Relaxed structures from a DFT study of one added water molecule (whole or as two hydroxyls) in amorphous In-Ga-Zn oxide (In:Ga:Zn = 2:1:2)

They can include metastable forms and reference structures, such as a clean host or a free molecule. Learned potentials proposed many of the starting structures, and made any amorphous part.

A periodic cell (Ga14In28O91Zn28), relaxed in r2SCAN:
161
Lattice="12.6937 0 0 0 12.6937 0 0 0 12.6937" pbc="T T T"
Zn 12.1 4.33 0.06
O 3.86 6.321 0.214
O 10.027 0.294 0.252
In 10.459 9.116 0.285
Ga 5.607 6.65 0.38
Zn 6.85 10.027 0.38
O 8.747 10.547 0.488
O 0.384 12.585 0.629
In 2.731 4.692 1.095
O 2.809 1.818 1.235
O 1.929 8.669 1.238
In 1.097 10.607 1.209
Ga 4.662 2.08 1.392
O 5.872 11.344 1.444
In 11.572 1.169 1.495
O 4.659 3.901 1.544
In 12.539 7.294 1.623
Ga 9.095 12 1.627
In 8.18 2.843 1.777
O 11.914 5.137 1.771
O 9.937 7.708 1.808
O 11.92 9.76 1.801
In 8.168 6.68 1.909
O 7.959 0.779 2.135
O 1.724 6.33 2.145
O 6.113 6.349 2.141
O 10.212 2.712 2.275
In 4.115 10.833 2.488
O 4.349 8.798 2.573
O 5.085 0.994 2.81
Ga 2.758 7.805 2.783
O 10.593 12.232 2.792
O 2.179 11.362 2.869
Ga 10.771 4.327 2.964
Ga 6.526 12.412 2.964
O 0.023 1.654 3.138
In 2.029 1.788 3.139
O 2.287 3.845 3.078
O 7.036 3.657 3.186
O 9.251 5.379 3.19
O 8.105 11.342 3.244
In 5.181 4.709 3.446
O 7.562 8.26 3.382
Zn 11.325 10.481 3.532
O 12.27 7.137 3.69
In 0.957 5.251 3.788
Zn 10.311 7.294 3.773
In 5.635 7.689 3.832
O 3.811 6.444 3.891
In 9.249 0.458 4.161
O 5.225 11.487 4.186
O 2.023 8.561 4.404
O 11.899 4.221 4.51
In 8.266 9.771 4.565
O 10.204 9.112 4.662
Zn 1.833 10.74 4.693
O 7.177 0.86 4.846
Zn 11.96 2.189 4.814
O 2.628 0.968 4.949
Zn 6.946 2.806 4.881
O 4.963 3 4.9
O 6.405 5.894 4.895
In 4.711 0.796 4.976
O 10.031 2.165 4.989
Zn 8.284 5.431 4.996
Zn 0.094 8.535 4.99
O 12.572 10.6 5.047
O 9.945 6.294 5.586
O 1.259 5.866 5.758
O 4.981 8.289 5.839
In 3.032 7.316 5.859
O 9.596 12.04 5.875
O 7.161 10.523 6.123
O 12.616 1 6.215
O 8.004 3.794 6.193
O 2.998 10.801 6.193
In 11.795 5.52 6.347
Zn 4.103 3.714 6.428
In 5.024 10.413 6.358
Ga 1.662 1.529 6.457
O 2.107 3.316 6.547
Ga 9.55 2.824 6.585
Zn 6.185 6.859 6.621
O 12.056 7.714 6.585
In 11.559 11.81 6.679
In 7.533 12.565 6.689
In 10.02 8.056 6.774
O 5.291 12.658 6.841
O 3.686 5.632 7.003
O 7.906 7.87 6.953
O 10.809 3.877 7.365
Ga 1.913 4.966 7.402
O 8.547 1.676 7.741
O 2.22 8.215 7.769
Zn 2.087 10.184 7.763
O 9.85 9.736 7.927
O 5.094 3.205 8.006
O 2.316 1.027 8.103
O 6.561 5.645 8.085
In 7.729 9.69 8.106
O 0.239 10.876 8.074
In 7.1 3.56 8.152
O 0.36 5.648 8.242
Zn 0.373 7.666 8.223
Zn 4.101 0.038 8.439
O 5.616 10.052 8.419
O 7.887 11.823 8.608
Zn 8.064 6.671 8.713
O 10.878 12.341 8.684
O 9.989 6.467 8.898
Zn 1.125 12.369 8.98
Ga 9.46 0.672 9.079
In 4.705 5.104 9.104
O 2.661 4.517 9.188
Zn 11.193 10.272 9.223
O 2.868 11.368 9.208
Zn 2.213 2.592 9.302
In 10.427 4.33 9.367
Zn 3.009 7.75 9.488
O 0.364 3.206 9.683
O 8.362 4.166 9.671
O 7.429 8.294 9.729
O 11.984 8.381 9.657
O 5.453 0.738 9.753
O 4.723 7.021 9.788
O 10.399 2.14 10.009
Ga 6.824 12.273 10.043
In 5.494 8.982 10.255
In 0.991 5.155 10.397
Ga 10.862 7.111 10.502
O 8.422 0.418 10.696
O 0.506 0.477 10.665
Ga 12.154 2.011 10.655
O 5.599 3.825 10.655
O 1.68 7.115 10.771
O 3.111 1.92 10.889
Ga 4.939 2.142 10.888
O 11.496 5.328 10.922
O 3.571 9.072 11.027
Zn 2.819 10.807 11.031
Zn 0.52 8.648 11.168
O 10.839 10.58 11.223
O 6.266 11.012 11.274
Zn 7.347 4.289 11.374
Zn 7.79 7.515 11.45
O 9.588 7.907 11.521
Zn 9.329 11.659 11.572
O 1.004 10.386 11.737
Zn 12.271 11.747 11.659
Zn 9.527 1.893 11.83
In 2.059 0.797 12.293
O 1.321 4.41 12.339
O 11.701 2.448 12.408
O 12.035 7.747 12.405
Zn 2.833 7.834 12.351
O 6.204 8.355 12.425
O 8.389 3.196 12.521
O 7.275 5.937 12.488
Zn 5.16 12.197 12.465
O 5.46 1.432 12.554
O 3.276 11.79 12.673

A periodic cell (Ga14H2In28O92Zn28), relaxed in r2SCAN:
164
Lattice="12.6937 0 0 0 12.6937 0 0 0 12.6937" pbc="T T T"
Zn 12.079 4.336 0.056
O 3.92 6.213 0.091
O 10.116 0.232 0.28
In 10.474 9.119 0.305
Zn 6.882 9.998 0.428
Ga 5.64 6.599 0.451
O 8.771 10.529 0.533
O 0.45 12.611 0.643
In 2.723 4.632 1.108
O 2.821 1.876 1.214
In 1.116 10.615 1.212
O 1.955 8.658 1.26
Ga 4.7 2.084 1.369
O 5.901 11.369 1.417
In 11.625 1.161 1.512
O 4.667 3.914 1.539
In 12.595 7.293 1.625
Ga 9.137 12.011 1.642
O 11.941 5.146 1.778
O 9.952 7.661 1.843
O 11.935 9.778 1.809
In 8.257 2.957 1.868
In 8.184 6.639 1.969
O 1.786 6.316 2.146
O 8.007 0.819 2.169
O 6.117 6.328 2.205
O 10.289 2.666 2.32
In 4.149 10.848 2.438
O 4.382 8.802 2.599
O 5.048 0.968 2.804
Ga 2.782 7.82 2.822
O 10.612 12.254 2.84
O 2.218 11.363 2.862
Ga 6.539 12.437 2.929
Ga 10.8 4.32 2.958
O 0.091 1.666 3.143
In 2.096 1.761 3.143
O 2.365 3.836 3.136
O 9.111 5.097 3.088
O 6.867 3.485 3.193
O 8.095 11.35 3.248
In 5.121 4.669 3.503
O 7.61 8.233 3.466
Zn 11.355 10.527 3.537
O 12.318 7.156 3.685
In 0.994 5.239 3.783
Zn 10.366 7.433 3.786
O 3.824 6.459 3.931
In 5.663 7.684 3.873
In 9.219 0.495 4.151
O 5.238 11.47 4.188
O 2.048 8.572 4.432
O 11.924 4.221 4.496
In 8.312 9.808 4.599
O 10.256 9.197 4.663
Zn 1.872 10.763 4.688
Zn 11.946 2.173 4.779
O 7.153 0.851 4.908
O 6.408 5.86 4.904
In 4.736 0.776 4.994
O 2.639 0.94 4.977
O 10.022 2.175 5.01
Zn 6.931 2.811 4.959
O 4.944 2.965 5.02
Zn 8.288 5.397 4.984
Zn 0.103 8.572 4.996
O 12.619 10.62 5.044
O 9.945 6.316 5.448
O 1.266 5.851 5.753
O 9.564 12.019 5.846
In 3.044 7.306 5.884
O 5.001 8.293 5.901
O 12.578 0.986 6.191
O 7.166 10.466 6.195
O 3.011 10.804 6.22
O 7.984 3.795 6.259
In 11.799 5.519 6.29
In 5.04 10.436 6.289
Ga 1.619 1.501 6.456
Ga 9.542 2.829 6.608
O 2.09 3.278 6.604
Zn 4.092 3.599 6.579
Zn 6.208 6.808 6.638
O 12.044 7.695 6.553
In 11.523 11.802 6.66
In 7.582 12.533 6.721
In 10.015 7.929 6.899
O 5.275 12.61 6.886
O 3.674 5.584 6.987
O 7.909 7.792 7.014
O 10.794 3.926 7.335
Ga 1.882 4.956 7.397
O 2.183 8.202 7.744
Zn 1.999 10.159 7.721
O 8.56 1.679 7.766
O 9.869 9.714 7.918
O 0.173 10.855 8.04
O 2.215 0.997 8.125
O 6.503 5.546 8.064
O 5.034 3.164 8.232
O 0.326 5.644 8.226
Zn 0.342 7.65 8.206
In 7.788 9.597 8.152
In 7.115 3.473 8.284
Zn 3.909 12.667 8.379
O 5.709 10.212 8.642
O 7.903 11.812 8.659
O 10.866 12.368 8.666
Zn 8.051 6.49 8.814
O 10.077 6.566 8.787
In 4.639 5.184 9.031
Zn 1.014 12.33 9.012
Ga 9.448 0.677 9.139
O 2.626 4.558 9.184
Zn 11.175 10.308 9.242
O 2.732 11.272 9.202
Zn 2.225 2.605 9.312
In 10.482 4.377 9.346
Zn 2.953 7.859 9.503
O 4.689 7.139 9.578
O 0.377 3.23 9.7
O 8.396 4.567 9.667
O 12.02 8.42 9.659
Ga 6.351 11.732 9.661
O 7.431 8.175 9.76
O 5.104 0.327 9.908
O 10.401 2.248 9.972
O 6.842 2.412 10.213
In 0.986 5.181 10.404
In 5.535 8.875 10.408
H 7.416 1.637 10.451
Ga 10.876 7.158 10.456
Ga 12.137 2.039 10.648
O 0.482 0.496 10.686
O 8.531 0.492 10.75
Ga 5.043 2.075 10.779
O 1.686 7.135 10.796
O 3.175 2.006 10.885
O 11.505 5.388 10.906
O 5.245 4.157 10.973
Zn 2.821 10.798 11.048
O 3.586 9.057 11.101
Zn 0.528 8.677 11.189
O 10.811 10.602 11.229
O 6.335 10.87 11.313
Zn 7.4 4.192 11.379
Zn 7.846 7.412 11.502
O 9.614 7.923 11.512
H 4.689 4.599 11.637
Zn 9.23 11.634 11.562
Zn 12.225 11.782 11.724
O 0.992 10.415 11.76
Zn 9.567 1.856 11.894
In 2.123 0.816 12.257
O 11.69 2.456 12.41
O 1.304 4.446 12.353
Zn 2.841 7.773 12.386
O 12.055 7.773 12.433
Zn 5.231 12.207 12.355
O 5.47 1.444 12.532
O 7.293 5.868 12.548
O 6.252 8.291 12.499
O 8.515 3.245 12.597
O 3.329 11.803 12.658

A periodic cell (Ga14H2In28O92Zn28), relaxed in HSE06:
164
Lattice="12.6937 0 0 0 12.6937 0 0 0 12.6937" pbc="T T T"
Zn 12.109 4.343 0.061
O 3.929 6.21 0.124
O 10.087 0.266 0.302
In 10.472 9.127 0.284
Ga 5.652 6.603 0.44
Zn 6.879 10.013 0.415
O 8.768 10.548 0.521
O 0.44 12.611 0.642
In 2.719 4.674 1.146
In 1.116 10.607 1.202
O 2.827 1.787 1.256
O 1.962 8.659 1.254
Ga 4.674 2.062 1.393
O 5.874 11.355 1.43
In 11.599 1.171 1.503
O 4.635 3.885 1.623
In 12.575 7.314 1.632
Ga 9.137 11.997 1.651
In 8.219 2.836 1.807
O 11.921 5.17 1.766
O 9.901 7.742 1.807
O 11.942 9.78 1.786
In 8.169 6.706 1.986
O 7.999 0.776 2.182
O 1.76 6.338 2.163
O 6.131 6.343 2.194
O 10.245 2.728 2.3
In 4.146 10.818 2.459
O 4.367 8.792 2.618
O 5.133 1.006 2.832
Ga 2.769 7.817 2.825
O 2.223 11.318 2.847
O 10.593 12.241 2.843
Ga 6.536 12.397 2.941
Ga 10.775 4.361 2.951
O 0.038 1.622 3.142
In 2.029 1.776 3.141
O 2.214 3.829 3.071
O 7.061 3.621 3.219
O 9.255 5.391 3.211
O 8.094 11.33 3.269
In 5.226 4.692 3.498
O 7.56 8.263 3.472
Zn 11.332 10.489 3.521
O 12.28 7.148 3.678
In 0.939 5.264 3.781
Zn 10.32 7.334 3.801
O 3.835 6.445 3.924
In 5.64 7.685 3.883
In 9.222 0.443 4.18
O 5.225 11.479 4.182
O 2.021 8.543 4.435
O 11.891 4.228 4.497
O 10.239 9.144 4.63
In 8.316 9.785 4.614
Zn 1.848 10.715 4.673
Zn 11.923 2.188 4.776
O 7.178 0.84 4.928
Zn 6.977 2.792 4.931
O 6.42 5.889 4.912
In 4.746 0.799 4.978
O 2.661 0.993 4.952
O 10.006 2.134 5.021
O 4.993 2.992 4.976
Zn 8.3 5.411 5.043
Zn 0.054 8.556 5.004
O 12.595 10.609 5.032
O 9.953 6.299 5.596
O 1.25 5.841 5.748
In 3.032 7.302 5.873
O 4.979 8.305 5.892
O 9.579 11.99 5.867
O 12.606 0.996 6.172
O 7.157 10.463 6.187
O 3.012 10.788 6.191
O 7.993 3.782 6.271
In 11.802 5.508 6.322
In 5.034 10.447 6.259
Ga 1.64 1.519 6.444
Zn 4.113 3.637 6.525
Ga 9.549 2.819 6.612
O 2.116 3.289 6.588
Zn 6.2 6.834 6.645
O 12.043 7.693 6.579
In 11.553 11.828 6.647
In 7.585 12.518 6.73
O 5.268 12.608 6.856
O 3.665 5.603 6.979
O 7.902 7.804 7.026
In 10.022 7.913 6.963
O 10.806 3.897 7.354
Ga 1.89 4.951 7.392
O 2.195 8.202 7.747
Zn 2.007 10.161 7.708
O 8.567 1.67 7.764
O 9.841 9.687 7.958
O 0.178 10.872 8.023
O 2.228 1.011 8.111
O 6.501 5.548 8.057
O 5.048 3.187 8.178
O 0.341 5.631 8.225
Zn 0.36 7.638 8.211
In 7.77 9.595 8.152
In 7.112 3.476 8.27
Zn 3.915 12.671 8.37
O 5.704 10.196 8.65
O 10.869 12.371 8.64
O 7.879 11.799 8.655
Zn 8.038 6.493 8.811
O 10.067 6.551 8.812
In 4.645 5.171 9.014
Zn 1.03 12.342 9
Ga 9.472 0.691 9.124
O 2.64 4.561 9.176
Zn 11.174 10.313 9.23
O 2.733 11.277 9.185
Zn 2.255 2.603 9.324
In 10.468 4.381 9.346
Zn 2.967 7.833 9.5
O 8.39 4.547 9.65
O 4.696 7.101 9.618
O 0.42 3.228 9.728
O 12.022 8.411 9.658
Ga 6.336 11.715 9.66
O 7.421 8.173 9.764
O 5.106 0.323 9.903
O 10.433 2.256 9.967
O 6.826 2.4 10.19
H 7.413 1.64 10.417
In 1.008 5.172 10.409
In 5.536 8.857 10.403
Ga 10.886 7.15 10.459
O 0.492 0.501 10.684
O 8.556 0.501 10.722
Ga 12.16 2.049 10.656
Ga 5.05 2.054 10.805
O 1.688 7.127 10.792
O 3.184 1.993 10.907
O 11.518 5.379 10.887
O 5.239 4.139 10.965
Zn 2.82 10.777 11.027
O 3.597 9.044 11.087
Zn 0.517 8.661 11.195
O 10.82 10.62 11.23
O 6.321 10.873 11.316
Zn 7.388 4.202 11.363
Zn 7.859 7.429 11.51
O 9.625 7.938 11.49
H 4.68 4.588 11.615
Zn 9.245 11.658 11.568
Zn 12.254 11.776 11.717
O 0.999 10.399 11.762
Zn 9.578 1.872 11.855
In 2.121 0.805 12.264
O 11.699 2.461 12.414
O 1.333 4.462 12.364
Zn 2.849 7.766 12.382
O 12.047 7.766 12.442
Zn 5.218 12.204 12.362
O 7.288 5.875 12.529
O 6.256 8.294 12.5
O 5.47 1.446 12.559
O 8.474 3.213 12.572
O 3.32 11.807 12.615

A periodic cell (Ga14In28O91Zn28), relaxed in HSE06:
161
Lattice="12.6937 0 0 0 12.6937 0 0 0 12.6937" pbc="T T T"
Zn 12.118 4.345 0.061
O 3.873 6.329 0.233
O 10.025 0.313 0.256
In 10.462 9.111 0.288
Ga 5.617 6.663 0.382
Zn 6.852 10.054 0.354
O 8.755 10.562 0.488
O 0.389 12.574 0.634
In 2.728 4.721 1.111
O 1.928 8.652 1.24
In 1.104 10.592 1.2
O 2.816 1.752 1.272
Ga 4.651 2.075 1.413
O 5.857 11.349 1.448
In 11.574 1.171 1.487
O 4.617 3.89 1.594
In 12.582 7.309 1.621
Ga 9.099 12.011 1.625
In 8.203 2.829 1.79
O 11.913 5.168 1.765
O 9.877 7.747 1.803
O 11.923 9.768 1.793
In 8.152 6.687 1.915
O 7.972 0.78 2.147
O 6.118 6.344 2.14
O 1.73 6.336 2.172
O 10.228 2.737 2.265
In 4.14 10.808 2.517
O 4.352 8.784 2.59
O 5.127 1.02 2.833
Ga 2.766 7.8 2.793
O 10.581 12.238 2.793
Ga 10.774 4.353 2.95
O 2.203 11.304 2.851
O 2.199 3.844 3.042
Ga 6.53 12.42 2.959
O 0.013 1.611 3.139
In 2.002 1.805 3.145
O 7.061 3.658 3.183
O 9.258 5.406 3.18
O 8.1 11.346 3.238
O 7.531 8.252 3.4
In 5.216 4.706 3.451
Zn 11.327 10.489 3.525
O 12.262 7.161 3.668
Zn 10.307 7.307 3.744
In 0.934 5.264 3.795
In 5.623 7.667 3.843
O 3.823 6.425 3.895
In 9.252 0.436 4.176
O 5.236 11.498 4.181
O 2.03 8.536 4.414
O 11.882 4.236 4.507
In 8.227 9.775 4.537
O 10.162 9.123 4.653
Zn 1.832 10.712 4.681
Zn 11.947 2.196 4.795
O 7.201 0.851 4.862
O 2.641 0.997 4.939
Zn 6.953 2.792 4.873
O 4.975 3.001 4.906
O 6.413 5.887 4.899
In 4.715 0.795 4.973
O 10.027 2.146 4.992
Zn 8.297 5.427 4.993
Zn 0.103 8.519 4.997
O 12.569 10.587 5.041
O 9.947 6.309 5.585
O 1.238 5.867 5.755
O 4.975 8.283 5.834
In 3.035 7.308 5.863
O 9.615 12.037 5.883
O 7.161 10.518 6.116
O 12.633 1.013 6.203
O 8.013 3.785 6.19
O 3.014 10.783 6.172
Zn 4.112 3.723 6.433
In 11.775 5.526 6.36
In 5.029 10.404 6.366
Ga 1.675 1.541 6.453
O 2.118 3.323 6.546
Ga 9.556 2.816 6.583
Zn 6.188 6.857 6.623
O 12.033 7.713 6.585
In 10.008 8.11 6.696
In 11.579 11.841 6.673
In 7.54 12.552 6.69
O 5.292 12.654 6.829
O 3.673 5.638 6.998
O 7.909 7.875 6.955
O 10.792 3.884 7.375
Ga 1.91 4.967 7.397
O 8.564 1.666 7.733
Zn 2.085 10.191 7.744
O 2.206 8.218 7.761
O 9.827 9.705 7.943
O 5.12 3.23 8.008
O 2.322 1.042 8.099
In 7.115 3.583 8.135
O 6.57 5.649 8.099
In 7.722 9.688 8.107
O 0.238 10.897 8.056
O 0.36 5.641 8.233
Zn 0.36 7.656 8.216
Zn 4.106 0.048 8.439
O 5.613 10.01 8.402
O 7.852 11.812 8.599
Zn 8.07 6.709 8.692
O 10.867 12.338 8.662
O 9.963 6.418 8.943
Zn 1.135 12.379 8.98
Ga 9.481 0.692 9.073
In 4.71 5.094 9.116
O 2.665 4.526 9.182
Zn 11.179 10.268 9.213
O 2.866 11.37 9.189
Zn 2.22 2.597 9.32
In 10.402 4.322 9.38
Zn 3.001 7.74 9.476
O 0.382 3.207 9.707
O 8.353 4.087 9.686
O 7.426 8.305 9.738
O 11.971 8.364 9.656
O 5.449 0.746 9.773
O 4.716 7.012 9.767
O 10.422 2.138 10.023
Ga 6.829 12.29 10.044
In 5.493 8.959 10.238
In 0.996 5.155 10.395
Ga 10.85 7.096 10.496
O 8.443 0.408 10.672
O 0.51 0.48 10.67
Ga 12.171 2.02 10.677
O 5.567 3.834 10.683
O 1.675 7.114 10.765
O 3.103 1.923 10.914
Ga 4.927 2.147 10.91
O 11.505 5.319 10.913
O 3.586 9.061 11.01
Zn 2.816 10.786 11.009
Zn 0.493 8.632 11.169
O 10.852 10.582 11.222
O 6.27 11.032 11.27
Zn 7.332 4.279 11.385
Zn 7.802 7.529 11.462
O 9.601 7.91 11.524
Zn 9.348 11.661 11.579
O 1.012 10.364 11.743
Zn 12.294 11.735 11.66
Zn 9.505 1.894 11.816
In 2.061 0.787 12.306
O 1.339 4.45 12.345
Zn 2.842 7.827 12.337
O 11.734 2.453 12.426
O 12.031 7.746 12.432
O 6.212 8.363 12.427
O 8.361 3.173 12.537
O 7.275 5.944 12.488
Zn 5.149 12.204 12.464
O 5.444 1.442 12.573
O 3.27 11.795 12.624

A periodic cell (Ga14H2In28O92Zn28), relaxed in r2SCAN:
164
Lattice="12.6937 0 0 0 12.6937 0 0 0 12.6937" pbc="T T T"
Zn 12.089 4.355 0.118
H 9.097 4.633 0.051
O 10.027 0.274 0.218
O 3.836 6.358 0.268
Ga 5.606 6.618 0.295
In 10.461 9.084 0.282
Zn 6.845 9.999 0.371
O 9.545 5.404 0.506
O 8.751 10.508 0.466
O 0.357 12.573 0.615
In 2.716 4.717 1.094
O 2.795 1.794 1.208
O 1.971 8.7 1.223
In 1.112 10.614 1.19
Ga 4.643 2.07 1.351
O 5.872 11.324 1.42
In 11.556 1.175 1.475
O 4.652 3.893 1.499
Ga 9.107 11.959 1.603
In 8.157 2.76 1.716
In 12.53 7.334 1.677
O 11.952 9.759 1.794
O 12.043 5.084 1.899
O 10.011 7.79 1.901
O 6.239 6.335 2.03
In 8.293 6.647 1.988
O 7.945 0.724 2.059
O 1.724 6.362 2.15
O 10.183 2.727 2.236
O 4.389 8.794 2.543
In 4.111 10.819 2.46
Ga 2.795 7.804 2.75
O 5.105 0.992 2.764
O 10.598 12.214 2.763
O 2.188 11.381 2.852
Ga 6.527 12.387 2.935
Ga 10.765 4.31 2.989
O 0.008 1.658 3.116
In 2.014 1.793 3.11
O 7.089 3.677 3.114
O 2.284 3.846 3.054
O 8.114 11.321 3.228
O 9.338 5.43 3.349
In 5.231 4.713 3.374
O 7.61 8.24 3.409
Zn 11.345 10.452 3.524
In 0.914 5.229 3.746
O 12.294 7.148 3.74
O 3.874 6.433 3.824
In 5.677 7.675 3.777
Zn 10.35 7.292 3.872
In 9.263 0.412 4.149
O 5.22 11.487 4.155
O 2.065 8.567 4.379
O 11.891 4.189 4.552
In 8.299 9.765 4.579
O 10.235 9.123 4.709
Zn 1.85 10.761 4.672
O 7.192 0.857 4.79
Zn 11.971 2.175 4.812
Zn 6.975 2.809 4.805
O 4.989 3.005 4.819
In 4.717 0.807 4.925
O 2.633 0.97 4.913
O 6.432 5.886 4.86
O 10.038 2.128 4.957
Zn 0.144 8.545 5.019
O 12.595 10.603 5.036
Zn 8.311 5.458 5.078
O 1.279 5.853 5.725
O 9.966 6.299 5.701
In 3.047 7.3 5.816
O 4.989 8.286 5.792
O 9.595 12.002 5.864
O 8.023 3.765 6.146
O 7.152 10.539 6.094
O 12.621 0.973 6.196
O 2.997 10.818 6.186
Zn 4.094 3.716 6.33
In 5.021 10.407 6.317
Ga 1.666 1.511 6.427
In 11.821 5.51 6.355
O 2.107 3.3 6.515
Ga 9.57 2.799 6.553
Zn 6.183 6.869 6.581
O 12.09 7.729 6.604
In 11.562 11.79 6.663
In 7.514 12.58 6.655
In 10.051 8.057 6.833
O 5.287 12.666 6.793
O 7.903 7.892 6.924
O 3.695 5.619 6.959
O 10.82 3.842 7.352
Ga 1.921 4.955 7.367
O 8.556 1.646 7.692
O 2.233 8.207 7.739
Zn 2.083 10.17 7.744
O 5.087 3.197 7.896
O 9.846 9.743 7.947
O 6.572 5.632 8.034
O 2.303 1.004 8.075
In 7.083 3.533 8.067
In 7.723 9.714 8.066
O 0.232 10.854 8.068
O 0.369 5.635 8.222
Zn 0.403 7.656 8.233
O 5.611 10.07 8.395
Zn 4.08 12.69 8.381
O 7.885 11.837 8.576
Zn 8.028 6.699 8.673
O 10.878 12.324 8.673
O 9.949 6.453 8.873
Ga 9.446 0.645 9.049
In 4.698 5.093 9.033
Zn 1.11 12.361 8.975
O 2.656 4.502 9.153
Zn 11.21 10.278 9.214
O 2.848 11.353 9.189
Zn 2.194 2.58 9.256
In 10.406 4.29 9.338
Zn 3.018 7.746 9.463
O 8.348 4.06 9.602
O 5.419 0.689 9.703
O 0.357 3.188 9.67
O 4.744 7.029 9.696
O 7.479 8.351 9.707
O 11.963 8.36 9.657
O 10.395 2.109 9.993
Ga 6.804 12.252 10.009
In 5.506 8.981 10.229
In 0.988 5.134 10.383
Ga 10.849 7.073 10.437
O 5.488 3.734 10.542
O 0.458 0.45 10.657
O 8.405 0.398 10.676
Ga 12.145 2.009 10.659
O 1.679 7.105 10.734
O 3.045 1.859 10.849
Ga 4.865 2.066 10.836
O 11.493 5.31 10.871
O 3.578 9.059 10.996
Zn 2.803 10.785 11.008
Zn 7.221 4.165 11.221
Zn 0.51 8.616 11.176
O 10.801 10.518 11.222
O 6.266 11.001 11.254
Zn 7.752 7.468 11.38
Zn 9.3 11.629 11.549
O 9.593 7.619 11.663
O 0.982 10.372 11.711
Zn 12.231 11.716 11.653
Zn 9.507 1.859 11.786
O 6.993 5.856 12.068
In 2.027 0.763 12.279
O 1.299 4.429 12.338
Zn 2.83 7.848 12.334
O 11.678 2.473 12.404
O 12.051 7.73 12.439
O 6.216 8.352 12.39
Zn 5.148 12.168 12.447
O 5.432 1.409 12.509
O 8.369 3.208 12.451
H 9.687 6.142 12.55
O 3.259 11.761 12.66

A periodic cell (Ga14H2In28O92Zn28), relaxed in HSE06:
164
Lattice="12.6937 0 0 0 12.6937 0 0 0 12.6937" pbc="T T T"
Zn 12.132 4.356 0.123
H 9.043 4.676 0.074
O 10.022 0.302 0.223
O 3.85 6.368 0.293
Ga 5.62 6.625 0.285
In 10.463 9.082 0.288
Zn 6.851 10.026 0.344
O 9.468 5.449 0.529
O 8.762 10.529 0.467
O 0.365 12.56 0.62
In 2.723 4.74 1.109
O 2.804 1.737 1.242
O 1.955 8.673 1.227
In 1.128 10.6 1.18
Ga 4.636 2.062 1.369
O 5.862 11.329 1.425
In 11.563 1.175 1.468
O 4.623 3.88 1.542
Ga 9.11 11.978 1.602
In 8.189 2.758 1.728
In 12.589 7.367 1.672
O 11.964 9.767 1.786
O 12.035 5.12 1.886
O 9.954 7.85 1.912
O 6.254 6.329 2.016
In 8.28 6.682 2.025
O 7.955 0.734 2.067
O 10.204 2.751 2.233
O 1.735 6.359 2.173
In 4.143 10.796 2.493
O 4.388 8.78 2.556
O 5.139 1.011 2.785
Ga 2.806 7.792 2.759
O 2.217 11.322 2.835
O 10.589 12.222 2.764
Ga 6.535 12.399 2.93
O 2.216 3.848 3.026
Ga 10.767 4.342 2.972
O 0.006 1.624 3.113
In 1.998 1.814 3.117
O 7.112 3.671 3.112
O 8.114 11.333 3.225
In 5.269 4.71 3.374
O 9.348 5.461 3.353
O 7.567 8.251 3.427
Zn 11.352 10.461 3.515
O 12.298 7.175 3.714
In 0.894 5.242 3.751
O 3.89 6.412 3.824
Zn 10.363 7.305 3.849
In 5.66 7.655 3.788
In 9.269 0.393 4.166
O 5.236 11.497 4.155
O 2.076 8.539 4.389
O 11.877 4.206 4.545
In 8.269 9.777 4.555
O 10.196 9.131 4.706
Zn 1.851 10.735 4.661
O 7.216 0.847 4.806
Zn 11.961 2.183 4.791
Zn 6.981 2.794 4.799
O 5 3.004 4.822
In 4.721 0.805 4.923
O 2.646 0.995 4.903
O 6.445 5.882 4.857
O 10.038 2.107 4.964
Zn 0.159 8.53 5.028
O 12.595 10.591 5.03
Zn 8.328 5.449 5.083
O 1.259 5.854 5.721
O 9.972 6.311 5.709
In 3.048 7.293 5.824
O 4.981 8.279 5.788
O 9.619 11.993 5.868
O 8.032 3.753 6.144
O 7.154 10.536 6.091
O 12.637 0.984 6.181
O 3.014 10.799 6.166
Zn 4.099 3.724 6.329
In 5.027 10.397 6.325
Ga 1.678 1.521 6.422
In 11.804 5.511 6.37
O 2.114 3.306 6.511
Ga 9.575 2.787 6.555
Zn 6.187 6.867 6.581
O 12.07 7.729 6.601
In 11.583 11.821 6.657
In 7.518 12.568 6.658
In 10.042 8.113 6.753
O 5.289 12.662 6.781
O 7.905 7.897 6.923
O 3.68 5.623 6.952
O 10.803 3.845 7.365
Ga 1.917 4.954 7.361
O 8.571 1.627 7.681
O 2.212 8.209 7.733
Zn 2.08 10.176 7.725
O 5.106 3.22 7.892
In 7.09 3.553 8.049
O 6.58 5.633 8.043
O 9.822 9.708 7.969
O 2.308 1.015 8.069
In 7.715 9.712 8.067
O 0.228 10.872 8.052
O 0.367 5.626 8.211
Zn 0.383 7.644 8.228
Zn 4.084 0.003 8.38
O 5.607 10.035 8.379
O 7.857 11.827 8.57
Zn 8.034 6.73 8.653
O 10.867 12.319 8.654
O 9.918 6.394 8.928
Ga 9.461 0.659 9.044
In 4.702 5.083 9.041
Zn 1.12 12.368 8.974
O 2.656 4.51 9.144
Zn 11.196 10.274 9.203
O 2.845 11.35 9.172
Zn 2.201 2.582 9.271
In 10.379 4.28 9.353
Zn 3.004 7.736 9.453
O 8.338 3.963 9.606
O 5.414 0.688 9.72
O 0.375 3.186 9.693
O 4.731 7.024 9.656
O 11.944 8.337 9.659
O 7.471 8.362 9.708
O 10.416 2.104 10.01
Ga 6.809 12.262 10.012
In 5.504 8.955 10.21
In 0.992 5.13 10.38
Ga 10.837 7.05 10.443
O 5.457 3.728 10.553
O 0.463 0.448 10.662
O 8.423 0.39 10.656
Ga 12.161 2.012 10.678
O 1.671 7.101 10.732
O 3.037 1.853 10.869
Ga 4.851 2.06 10.852
O 11.501 5.294 10.871
O 3.593 9.044 10.985
Zn 2.802 10.762 10.988
Zn 7.203 4.148 11.216
Zn 0.48 8.598 11.175
O 10.816 10.521 11.227
O 6.267 11.016 11.251
Zn 7.76 7.48 11.383
Zn 9.325 11.638 11.558
O 9.599 7.624 11.671
O 0.993 10.345 11.716
Zn 12.259 11.701 11.656
Zn 9.48 1.868 11.773
O 6.946 5.865 11.989
In 2.03 0.755 12.293
O 1.333 4.46 12.339
Zn 2.837 7.836 12.323
O 11.728 2.47 12.424
O 6.229 8.359 12.393
Zn 5.135 12.169 12.449
O 5.417 1.413 12.524
O 8.36 3.214 12.47
O 12.041 7.729 12.464
H 9.651 6.174 12.575
O 3.25 11.763 12.616
